Relaxed structures: CdSe/Zn0.3125Mg0.6875Te on ZnTe(110)

Each layer is strained to the substrate's lattice, and an alloy is one quasirandom cell.

Bulk Zn0.3125Mg0.6875Te, strained in its (110) plane (11 Mg, 16 Te and 5 Zn atoms), relaxed in r2SCAN+rVV10:
32
Lattice="8.6083 0 0 0 12.174 0 0 0 9.3087" pbc="T T T"
Te 2.119 4.437 1.055
Mg 0 6.147 1.147
Mg 4.252 6.141 1.149
Zn 0.034 0.029 1.18
Zn 4.278 0.025 1.176
Te 6.443 4.505 1.179
Te 6.462 10.745 1.167
Te 2.156 10.659 1.256
Te 4.291 1.428 3.391
Te 0.017 1.346 3.499
Mg 6.484 3.025 3.497
Mg 2.125 3.074 3.456
Te 0.076 7.624 3.476
Te 4.25 7.644 3.483
Zn 2.153 9.22 3.475
Mg 6.482 9.265 3.503
Te 2.1 10.603 5.724
Zn 0.038 0.026 5.822
Mg 4.251 0.109 5.804
Te 6.468 4.491 5.822
Mg 0.056 6.132 5.805
Mg 4.275 6.132 5.808
Te 6.498 10.721 5.834
Te 2.165 4.38 5.915
Te 4.293 7.609 8.133
Te 8.6 7.594 8.133
Te 0.079 1.364 8.153
Te 4.247 1.429 8.246
Zn 2.144 2.973 8.173
Mg 6.485 3.022 8.165
Mg 2.13 9.27 8.156
Mg 6.456 9.264 8.158

A superlattice of the two layers (32 Cd, 22 Mg, 32 Se, 32 Te and 10 Zn atoms), relaxed in r2SCAN:
128
Lattice="8.6083 0 0 0 12.174 0 0 0 36.0036" pbc="T T T"
Se 2.143 4.402 0.945
Cd 0.012 12.171 1.04
Se 6.465 4.476 1.076
Cd 0.03 5.992 1.097
Cd 4.276 5.978 1.06
Se 2.149 10.606 1.08
Se 6.461 10.632 1.112
Cd 4.294 12.151 1.116
Cd 2.148 2.982 3.192
Se 4.296 7.494 3.24
Cd 6.452 9.034 3.233
Cd 2.155 9.051 3.234
Se 0.001 1.444 3.257
Se 4.3 1.455 3.301
Cd 6.458 2.975 3.26
Se 0.007 7.507 3.264
Se 2.15 4.469 5.396
Se 6.455 4.48 5.441
Cd 4.298 6.015 5.441
Se 2.15 10.554 5.42
Se 6.454 10.55 5.413
Cd 8.606 12.095 5.43
Cd 0.003 6.013 5.452
Cd 4.302 12.092 5.458
Se 4.301 1.425 7.632
Se 8.607 1.417 7.621
Cd 2.147 2.965 7.581
Cd 6.456 2.963 7.612
Se 4.3 7.52 7.618
Se 8.607 7.522 7.623
Cd 2.149 9.065 7.611
Cd 6.453 9.06 7.601
Se 2.149 4.467 9.769
Se 6.454 4.472 9.79
Cd -0.001 6.01 9.797
Cd 4.299 6.011 9.797
Se 2.149 10.559 9.799
Se 6.454 10.563 9.781
Cd -0.001 12.106 9.824
Cd 4.3 12.102 9.822
Cd 6.455 9.04 11.944
Se 4.3 1.439 11.995
Se 8.607 1.43 12.013
Cd 2.146 2.974 11.953
Cd 6.456 2.971 11.967
Se 4.302 7.497 11.991
Se 8.606 7.497 11.986
Cd 2.149 9.043 11.972
Se 2.148 10.591 14.123
Se 6.456 10.597 14.088
Se 2.15 4.442 14.161
Se 6.454 4.433 14.175
Cd 4.305 5.983 14.174
Cd 8.603 5.979 14.164
Cd 4.3 12.119 14.188
Cd 8.607 12.125 14.227
Cd 2.149 2.931 16.341
Se 0 7.589 16.274
Se 4.3 7.581 16.296
Cd 2.152 9.13 16.32
Cd 6.452 9.123 16.27
Se 4.294 1.382 16.418
Cd 6.46 2.914 16.357
Se 0.01 1.374 16.476
Mg 0.013 6.295 18.449
Zn 4.285 0.074 18.495
Mg 4.285 6.288 18.48
Te 6.457 10.77 18.541
Zn 0.018 0.084 18.587
Te 2.143 4.605 18.579
Te 6.46 4.639 18.559
Te 2.151 10.716 18.645
Te 4.304 1.491 20.725
Mg 6.474 3.128 20.845
Te 0.061 7.694 20.845
Te 0.004 1.432 20.879
Mg 2.139 3.134 20.903
Te 4.242 7.713 20.868
Zn 2.144 9.285 20.88
Mg 6.465 9.323 20.896
Te 2.113 10.699 23.108
Zn 0.033 0.1 23.19
Mg 4.275 0.195 23.16
Te 6.453 4.551 23.196
Mg 0.035 6.189 23.175
Mg 4.269 6.196 23.189
Te 6.499 10.789 23.218
Te 2.156 4.461 23.329
Te 0.07 1.443 25.525
Mg 6.483 3.105 25.55
Te 0.003 7.671 25.492
Te 4.298 7.684 25.503
Mg 2.144 9.347 25.523
Mg 6.462 9.331 25.539
Te 4.252 1.504 25.612
Zn 2.144 3.04 25.576
Zn 0.029 0.097 27.849
Te 2.135 4.51 27.769
Mg 0.029 6.237 27.82
Mg 4.265 6.219 27.826
Zn 4.278 0.092 27.852
Te 6.463 4.605 27.854
Te 2.152 10.732 27.934
Te 6.458 10.807 27.86
Te 0.006 1.437 30.147
Te 4.303 1.504 30.066
Mg 2.135 3.143 30.174
Mg 6.477 3.13 30.165
Te 0.066 7.708 30.152
Te 4.241 7.724 30.152
Zn 2.145 9.297 30.162
Mg 6.467 9.334 30.202
Zn 0.032 0.085 32.425
Te 2.107 10.666 32.429
Mg 4.284 0.151 32.453
Te 6.457 4.593 32.494
Mg 0.034 6.229 32.489
Mg 4.276 6.233 32.481
Te 2.157 4.508 32.59
Te 6.512 10.742 32.573
Te 0.059 1.522 34.678
Te 4.266 1.58 34.82
Zn 2.144 3.103 34.85
Te 0.003 7.64 34.847
Te 4.304 7.662 34.828
Mg 6.485 3.194 34.882
Mg 2.142 9.328 34.883
Mg 6.468 9.319 34.95
